Relaxed crystal structures

K2TaNbO6 (R3m), relaxed in HSE06:
{"group": "R3m", "cell": {"a": 5.653, "c": 13.886}, "sites": [["K", "3a", 0, 0, 0.25], ["K", "3a", 0, 0, 0.7499], ["Ta", "3a", 0, 0, 0.0046], ["Nb", "3a", 0, 0, 0.505], ["O", "9b", 0.1658, 0.8342, 0.0767], ["O", "9b", 0.8322, 0.1678, 0.9099]]}

Ba2BiNbO6 (C2/m), no spin, relaxed in HSE06:
{"group": "C2/m", "cell": {"a": 10.428, "b": 6.032, "c": 6.087, "beta": 125.23}, "sites": [["Ba", "4i", 0.2488, 0, 0.7434], ["Bi", "2a", 0, 0, 0], ["Nb", "2d", 0, 0.5, 0.5], ["O", "4i", 0.2715, 0, 0.2066], ["O", "8j", 0.0354, 0.268, 0.3079]]}

K2NbSbO6 (Fm-3m), relaxed in HSE06:
{"group": "Fm-3m", "cell": {"a": 7.933}, "sites": [["K", "8c", 0.25, 0.25, 0.25], ["Nb", "4a", 0, 0, 0], ["Sb", "4b", 0.5, 0.5, 0.5], ["O", "24e", 0.2496, 0, 0]]}

K2BiNbO6 (Fm-3m), relaxed in HSE06:
{"group": "Fm-3m", "cell": {"a": 8.115}, "sites": [["K", "8c", 0.25, 0.25, 0.25], ["Nb", "4a", 0, 0, 0], ["Bi", "4b", 0.5, 0.5, 0.5], ["O", "24e", 0.2435, 0, 0]]}

Rb2BiNbO6 (Fm-3m), relaxed in HSE06:
{"group": "Fm-3m", "cell": {"a": 8.2}, "sites": [["Rb", "8c", 0.25, 0.25, 0.25], ["Nb", "4a", 0, 0, 0], ["Bi", "4b", 0.5, 0.5, 0.5], ["O", "24e", 0.2427, 0, 0]]}

Na2BiNbO6 (P21/c), relaxed in HSE06:
{"group": "P2_1/n", "cell": {"a": 5.513, "b": 5.605, "c": 7.867, "beta": 90.04}, "sites": [["Na", "4e", 0.9929, 0.0334, 0.2496], ["Bi", "2c", 0, 0.5, 0], ["Nb", "2b", 0.5, 0, 0], ["O", "4e", 0.0835, 0.4788, 0.2566], ["O", "4e", 0.6993, 0.2853, 0.0441], ["O", "4e", 0.7126, 0.2988, 0.4581]]}

TlBa2NbO6 (I4/m), relaxed in HSE06:
{"group": "I4/m", "cell": {"a": 5.917, "c": 8.441}, "sites": [["Ba", "4d", 0, 0.5, 0.25], ["Nb", "2a", 0, 0, 0], ["Tl", "2b", 0, 0, 0.5], ["O", "4e", 0, 0, 0.2345], ["O", "8h", 0.2646, 0.2047, 0]]}

TlBa2NbO6 (R-3m), relaxed in HSE06:
{"group": "R-3m", "cell": {"a": 6.043, "c": 29.69}, "sites": [["Ba", "6c", 0, 0, 0.131], ["Ba", "6c", 0, 0, 0.2747], ["Tl", "6c", 0, 0, 0.403], ["Nb", "3a", 0, 0, 0], ["Nb", "3b", 0, 0, 0.5], ["O", "18h", 0.1553, 0.8447, 0.4609], ["O", "18h", 0.1829, 0.8171, 0.6272]]}
